Relaxed structures from a DFT study of an N vacancy near the interface of SiO2 on GaN(1-100)

They can include metastable forms and reference structures, such as a clean host or a free molecule. Learned potentials proposed many of the starting structures, and made any amorphous part.

A periodic cell (Ga160H8N159O140Si70, charge -1), relaxed in HSE06:
537
Lattice="12.7344 10.3688 0 -12.7344 10.3688 0 -0.7418 0.9081 25.2844" pbc="T T T"
N -1.843 4.68 0.424
N -1.835 15.041 0.446
Ga -1.838 2.708 0.608
N 4.493 4.947 0.639
Ga 1.392 8.055 0.606
N -1.842 9.861 0.635
N -11.237 10.045 0.609
N 1.478 10.041 0.594
Ga -1.824 13.064 0.599
N 4.575 15.203 0.632
Ga 1.409 18.425 0.612
Ga 1.37 2.807 0.715
N -5.02 4.589 0.7
N 1.369 4.756 0.695
Ga -1.791 7.915 0.658
Ga -4.959 7.951 0.665
Ga 7.737 7.981 0.69
N 10.861 9.862 0.659
Ga 1.416 13.162 0.689
N 1.403 15.116 0.678
Ga -1.82 18.267 0.664
Ga -8.14 8.091 0.83
Ga 4.562 8.056 0.804
N -4.924 9.868 0.846
N 4.632 10.015 0.831
Ga 4.601 13.243 0.805
N -5.096 14.788 0.793
N -8.026 10.05 0.917
N 7.709 9.961 0.904
Ga 7.734 13.044 0.944
Ga -5.082 12.809 1.124
Ga -8.134 13.39 1.172
Ga -0.199 0.23 1.504
Ga -0.266 5.42 1.487
Ga -0.198 10.605 1.493
Ga -0.254 15.776 1.479
N -0.253 2.176 1.596
Ga -3.391 5.335 1.552
Ga 2.929 5.512 1.617
N -3.367 7.273 1.635
N -0.177 7.371 1.595
N -0.196 12.55 1.578
Ga -3.445 15.649 1.554
Ga 2.975 15.856 1.597
N -3.408 17.625 1.632
N -0.179 17.735 1.579
Ga -6.56 5.412 1.655
Ga 6.129 5.411 1.665
N -6.548 7.346 1.685
N 6.164 7.369 1.69
N 2.914 7.452 1.67
Ga -3.336 10.543 1.722
Ga 2.997 10.649 1.69
Ga 9.353 10.56 1.727
Ga -9.715 10.658 1.721
N 9.397 12.505 1.737
N -9.85 12.584 1.724
N 2.994 12.6 1.686
N 2.941 17.8 1.672
Ga 6.16 10.618 1.838
Ga -6.372 10.697 1.847
N -3.249 12.475 1.761
N 6.118 12.561 1.835
Ga -6.776 13.268 3.321
Ga -0.239 2.813 3.429
N -3.39 4.755 3.427
N -0.241 4.779 3.364
Ga -0.205 8.006 3.427
N -0.204 9.969 3.376
Ga -0.233 13.181 3.414
N -3.387 15.126 3.439
N -0.227 15.146 3.357
N 2.974 15.176 3.436
Ga -0.201 18.364 3.42
N -0.203 20.328 3.38
Ga -3.368 2.804 3.529
Ga 2.932 2.848 3.53
N 2.949 4.816 3.455
Ga 9.347 7.945 3.462
Ga -9.788 8.02 3.505
Ga -6.563 7.995 3.512
Ga -3.385 7.959 3.466
Ga 2.937 8.034 3.504
Ga 6.162 7.981 3.526
N -3.38 9.911 3.534
N 9.354 9.91 3.527
N -9.77 9.967 3.519
N 2.966 9.99 3.502
Ga -3.385 13.169 3.527
Ga 2.967 13.219 3.503
N -6.579 15.238 3.53
N 6.154 15.155 3.496
N -6.57 9.931 3.604
N 6.151 9.939 3.614
Ga 6.15 13.207 3.608
Ga -1.793 15.775 4.344
Ga 1.352 15.789 4.339
N -1.785 2.166 4.425
N 1.325 2.198 4.408
Ga -4.967 5.41 4.391
Ga -1.796 5.412 4.353
Ga 1.34 5.429 4.352
Ga 4.539 5.448 4.407
N -4.968 7.349 4.421
N -8.186 7.379 4.421
N -1.777 7.36 4.393
N 1.352 7.383 4.418
N 4.529 7.399 4.429
N 7.77 7.369 4.433
Ga -11.38 10.613 4.377
Ga -8.179 10.606 4.442
Ga -4.975 10.633 4.432
Ga -1.775 10.588 4.379
Ga 1.351 10.619 4.37
Ga 10.964 10.577 4.381
N -1.776 12.543 4.424
N -5.05 12.587 4.366
N 1.356 12.574 4.382
Ga -4.969 15.784 4.4
Ga 4.551 15.806 4.399
N -1.774 17.728 4.387
N 1.358 17.74 4.412
Ga 4.543 10.611 4.457
Ga 7.772 10.579 4.454
N -8.225 12.547 4.457
N 7.771 12.541 4.455
N 4.537 12.566 4.46
Ga -1.798 2.822 6.243
Ga 1.354 2.832 6.232
N -4.974 4.776 6.236
N -1.802 4.78 6.208
N 1.354 4.79 6.206
N 4.549 4.793 6.246
Ga -4.976 8.016 6.244
Ga -1.782 8.006 6.231
N -11.368 9.967 6.22
N -1.783 9.959 6.226
N 1.367 9.974 6.215
N 10.951 9.954 6.227
Ga -5.006 13.201 6.202
Ga -1.801 13.196 6.235
Ga 1.358 13.201 6.216
N -4.974 15.155 6.244
N -1.796 15.153 6.205
N 1.364 15.157 6.196
N 4.559 15.16 6.24
Ga -1.779 18.368 6.229
Ga 1.371 18.381 6.246
Ga -8.184 8.014 6.258
Ga 1.368 8.017 6.251
Ga 4.543 8.017 6.266
Ga 7.76 8.005 6.26
N -8.185 9.96 6.27
N -4.975 9.969 6.262
N 4.544 9.969 6.278
N 7.759 9.958 6.284
Ga -8.177 13.203 6.25
Ga 4.551 13.207 6.272
Ga 7.765 13.191 6.272
Ga 2.947 5.428 7.139
Ga -6.583 10.608 7.148
Ga -3.377 10.61 7.142
N -9.785 12.563 7.147
N 2.947 12.563 7.147
Ga -6.575 15.792 7.145
Ga -0.218 15.792 7.144
Ga 2.951 15.798 7.134
Ga 6.165 15.794 7.147
N -0.224 2.186 7.169
Ga -3.382 5.419 7.152
Ga -0.223 5.424 7.152
N -6.582 7.375 7.163
N -3.373 7.371 7.154
N -0.203 7.377 7.206
N 2.948 7.384 7.205
N 6.144 7.377 7.169
Ga -9.782 10.608 7.151
Ga -0.209 10.604 7.154
Ga 2.946 10.608 7.16
Ga 6.15 10.603 7.161
Ga 9.364 10.598 7.157
N -6.577 12.563 7.157
N -3.403 12.566 7.154
N -0.218 12.559 7.158
N 6.159 12.561 7.167
N 9.353 12.555 7.189
Ga -3.381 15.782 7.15
N -3.367 17.737 7.16
N -0.198 17.743 7.204
N 2.954 17.749 7.198
Ga -0.207 20.968 7.158
Ga -0.227 2.833 8.986
N -3.383 4.782 8.999
N -0.224 4.791 8.998
N 2.95 4.794 8.976
Ga -6.591 8.015 8.996
Ga -3.366 8.017 8.979
Ga 6.142 8.012 9.002
N -9.779 9.968 8.986
N -6.589 9.964 8.976
N -3.382 9.973 8.981
N -0.205 9.964 8.99
N 2.954 9.969 8.992
N 6.144 9.964 8.986
N 9.354 9.969 8.993
Ga -9.774 13.203 8.961
Ga -6.57 13.208 8.976
Ga -3.401 13.2 8.995
Ga -0.226 13.203 8.977
Ga 2.958 13.204 8.965
Ga 6.164 13.207 8.99
Ga 9.342 13.2 9.021
N -6.567 15.162 8.992
N -3.38 15.151 8.997
N -0.22 15.161 8.992
N 2.954 15.162 8.971
N 6.169 15.161 8.991
Ga -3.362 18.381 8.985
Ga 2.956 18.392 9.05
N -0.206 20.33 8.993
Ga -0.183 8.015 9.054
Ga 2.953 8.023 9.055
Ga -0.18 18.382 9.053
N -1.803 2.199 9.946
N 1.369 2.177 9.863
Ga -4.967 5.406 9.931
Ga 4.556 5.438 9.87
Ga 1.368 5.453 9.908
N -4.971 7.358 9.856
N -1.785 7.367 9.949
N 7.765 7.358 9.859
Ga -11.354 10.58 9.93
Ga -8.183 10.593 9.896
Ga -4.998 10.623 9.861
Ga -1.792 10.609 9.899
Ga 1.377 10.58 9.932
Ga 4.549 10.592 9.904
Ga 7.738 10.621 9.87
Ga 10.946 10.607 9.908
N 1.367 12.546 9.861
N -8.168 12.553 9.86
N -4.996 12.579 9.941
N -1.808 12.57 9.929
N 4.563 12.553 9.865
Ga -4.967 15.773 9.927
Ga -1.806 15.779 9.947
Ga 1.37 15.822 9.904
Ga 4.557 15.808 9.87
Ga -1.808 5.412 9.951
N -8.184 7.389 9.975
N 4.548 7.39 9.98
N 7.739 12.578 9.951
N -1.78 17.734 9.953
N 1.398 7.399 10.081
N 1.402 17.767 10.078
Ga 1.379 2.871 11.636
Ga -4.962 8.034 11.637
Ga 7.774 8.034 11.64
Ga 1.376 13.24 11.635
N 1.361 4.834 11.72
N 4.561 4.803 11.675
N -8.202 9.958 11.718
N -5.013 9.979 11.663
N -1.787 9.955 11.717
N 4.531 9.958 11.726
N 7.722 9.979 11.671
N 10.95 9.953 11.725
Ga -8.18 13.215 11.654
Ga 4.553 13.214 11.661
N 1.362 15.203 11.716
N 4.561 15.171 11.675
Ga -1.793 2.848 11.779
N -4.948 4.776 11.794
N -1.83 4.797 11.807
Ga -8.159 8.023 11.836
Ga -1.779 8.007 11.767
Ga 4.575 8.023 11.841
N -11.349 9.932 11.757
N 1.384 9.932 11.758
Ga -5.019 13.202 11.797
Ga -1.796 13.217 11.765
Ga 7.714 13.201 11.809
N -4.946 15.145 11.792
N -1.828 15.165 11.803
Ga -1.775 18.374 11.772
Ga 1.409 8.012 12.01
Ga 1.411 18.381 12.009
N -9.781 12.597 12.514
N 2.95 12.596 12.516
N -0.161 2.147 12.613
N -6.484 7.332 12.604
N 6.252 7.332 12.605
N -3.416 7.423 12.644
Ga -3.411 10.582 12.58
Ga 9.325 10.581 12.587
N -3.398 12.515 12.629
N -0.166 12.518 12.609
N 9.337 12.515 12.639
Ga -6.587 15.744 12.643
Ga 6.146 15.744 12.646
N -3.413 17.792 12.646
Ga -0.214 5.369 12.748
Ga 2.986 5.409 12.652
Ga -6.6 10.545 12.651
Ga -0.205 10.547 12.684
Ga 6.134 10.544 12.659
Ga -9.771 10.615 12.708
Ga 2.96 10.614 12.713
N -6.642 12.508 12.708
N 6.091 12.508 12.718
Ga -0.214 15.739 12.745
Ga 2.985 15.779 12.651
Ga -0.201 20.915 12.689
Ga -3.395 5.442 12.809
Ga -3.394 15.81 12.807
N -0.244 7.325 12.905
N -0.24 17.693 12.911
N 3.103 7.367 13.104
N 3.103 17.737 13.101
H -3.373 12.786 13.612
H 9.362 12.785 13.622
Si 0.047 2.763 14.241
O -0.181 4.341 14.249
O 2.894 4.444 14.153
Si -6.362 7.968 14.245
Si 6.375 7.964 14.247
Si -3.519 8.184 14.246
O -6.64 9.536 14.174
O 6.097 9.533 14.18
O -3.573 9.776 14.177
O 9.162 9.774 14.184
H -9.845 10.283 14.191
H 2.884 10.282 14.196
Si 0.041 13.134 14.238
Si -9.831 13.229 14.156
Si 2.898 13.23 14.157
O -0.181 14.713 14.246
O -6.744 14.772 14.169
O 2.89 14.814 14.151
O 5.989 14.774 14.174
Si -3.517 18.55 14.249
O -0.235 9.618 14.26
Si -6.971 13.202 14.311
Si 5.758 13.205 14.321
O -0.227 19.986 14.265
Si -0.589 8.081 14.507
Si -0.585 18.451 14.515
O -3.289 5.045 14.591
O -3.283 15.431 14.593
O 1.517 2.302 14.777
O -8.452 12.718 14.809
O 1.51 12.671 14.776
O 4.276 12.721 14.813
O -7.522 7.081 14.938
O 5.216 7.074 14.938
Si 3.64 7.48 14.882
O -4.907 7.608 14.882
O 7.83 7.605 14.884
O -2.133 7.758 14.931
Si 3.636 17.851 14.879
O -2.13 18.128 14.934
O -1.071 1.933 15.056
O -1.078 12.31 15.056
O -6.044 12.521 15.41
O 6.678 12.528 15.428
O -9.044 8.915 15.679
O 3.703 8.913 15.679
O 2.855 6.452 15.843
O 0.158 7.397 15.755
O 2.851 16.822 15.839
O 0.155 17.777 15.774
Si -3.383 4.722 16.16
Si -3.39 15.102 16.161
O -4.838 4.143 16.524
O -4.847 14.519 16.504
Si -1.364 2.314 16.593
O -2.356 3.551 16.584
Si -1.372 12.694 16.592
O -2.364 13.932 16.585
Si -5.478 13.086 16.808
Si 7.261 13.079 16.824
O -4.504 11.874 17.166
O 8.237 11.86 17.16
O 0.031 2.744 17.266
O -3.121 5.881 17.252
Si -8.839 9.163 17.284
Si 3.909 9.165 17.284
O 0.019 13.131 17.27
O -3.146 16.253 17.267
Si 0.098 7.599 17.374
O -1.965 11.432 17.397
O 10.775 11.423 17.401
Si 0.091 17.958 17.395
Si 2.787 6.422 17.474
Si 2.784 16.788 17.47
O 0.409 9.172 17.579
O -9.947 10.288 17.646
O 2.808 10.3 17.636
O 0.39 19.529 17.63
O 1.246 6.598 17.925
O 1.246 16.958 17.932
O -9.11 7.712 17.961
O 3.632 7.714 17.959
O -7.45 9.627 17.997
O 5.296 9.623 18.01
O -6.488 13.344 18.022
O 6.267 13.327 18.052
O 3.413 5.107 18.162
O -1.251 7.297 18.185
Si -3.371 11.471 18.198
Si 9.367 11.46 18.197
O 3.418 15.472 18.151
O -1.253 17.633 18.205
Si -11.289 9.999 18.503
Si 1.452 10.005 18.472
Si -2.615 6.553 18.624
Si -2.628 16.907 18.645
Si 0.432 2.528 18.813
O -3.681 10.041 18.794
O 9.059 10.032 18.799
Si 0.431 12.895 18.811
O 0.824 11.357 19.036
O 1.628 3.502 19.138
O -3.792 7.532 19.125
O -11.907 11.36 19.059
O 1.643 13.854 19.125
O -3.789 17.898 19.16
Si 3.098 4.04 19.35
O -3.308 12.618 19.334
O 9.418 12.608 19.334
O -8.611 13.174 19.363
O 4.147 13.208 19.407
Si 3.099 14.421 19.35
Si -7.022 12.949 19.484
Si 5.73 12.946 19.517
Si -7.087 9.871 19.586
Si 5.642 9.859 19.605
O 1.854 9.042 19.675
O 1.86 19.417 19.714
O -0.791 2.953 19.753
Si -4.16 8.922 19.834
O -6.681 11.415 19.797
O 6.03 11.405 19.834
O -0.777 13.311 19.774
O -2.304 5.623 19.936
Si 8.581 8.926 19.855
O -5.774 9.016 20.035
O -2.333 15.968 19.953
O 6.968 9.022 20.057
Si -2.136 2.407 20.432
Si -2.131 12.766 20.439
O -8.391 9.596 20.523
O 4.332 9.559 20.526
O -6.377 13.823 20.683
O 6.404 13.804 20.717
O 3.158 4.68 20.82
Si 2.929 8.783 20.829
O 3.113 15.091 20.808
O 3.305 7.234 20.865
Si -9.779 8.812 20.857
O 3.351 17.64 20.915
O -1.833 11.284 20.964
O 10.913 11.305 20.976
O -4.569 5.343 21.163
O 5.482 5.856 21.247
O -3.283 9.1 21.198
O 9.468 9.122 21.214
O -4.59 15.682 21.208
O 5.478 16.188 21.24
Si -2.968 5.095 21.327
Si -2.99 15.442 21.351
O -2.647 3.513 21.479
Si 3.881 5.915 21.532
O -2.644 13.864 21.496
Si 6.695 15.159 21.545
Si 3.881 16.283 21.54
Si -6.076 15.149 21.554
O -0.641 8.993 21.758
Si -1.992 9.905 21.789
O -0.614 19.409 21.781
Si -1.979 20.3 21.806
O 2.084 9.148 22.142
O -10.605 9.188 22.183
O -2.374 5.761 22.709
O -2.409 16.125 22.729
Si 0.606 9.299 22.788
Si 0.639 19.696 22.809
O 3.463 5.858 23.099
O -12.302 10.913 23.132
O 0.348 10.886 23.104
O 3.462 16.201 23.111
O -6.126 14.929 23.16
O 6.706 15.018 23.162
O -2.156 10.388 23.311
O 10.583 10.431 23.326
O -4.465 11.025 23.761
O 8.236 11.008 23.833
O 2.652 11.271 23.846
O -4.455 6.556 23.941
O 5.447 11.069 23.893
O -7.266 11.206 23.931
O -10.011 11.547 23.947
O -4.513 16.77 24.045
Si -2.852 6.439 24.114
O -7.101 6.778 24.119
Si -2.902 16.775 24.143
O 5.641 6.702 24.211
O 0.567 8.444 24.151
O 0.562 18.819 24.156
Si -5.831 5.821 24.255
Si -2.944 11.379 24.276
Si 9.762 11.381 24.305
Si -11.597 11.734 24.301
Si 1.119 11.666 24.26
Si -5.894 16.015 24.335
O -2.65 2.577 24.383
O 0.698 2.894 24.382
Si 4.03 6.653 24.382
O -2.292 7.895 24.382
H -5.676 8.615 24.442
O -2.558 12.93 24.365
O 0.82 13.228 24.367
Si 4.044 17.002 24.381
O -2.399 18.264 24.371
O -9.213 8.123 24.547
O 3.57 8.176 24.473
H 7.046 8.685 24.459
Si -5.778 11.537 24.544
Si 4.053 11.669 24.508
O 4.106 13.263 24.549
Si 6.884 11.514 24.55
Si -8.601 11.816 24.667
O -5.55 13.095 24.731
O 6.989 13.085 24.666
H 0.666 5.99 25.012
O -8.394 13.374 24.955
H 0.688 16.361 24.998
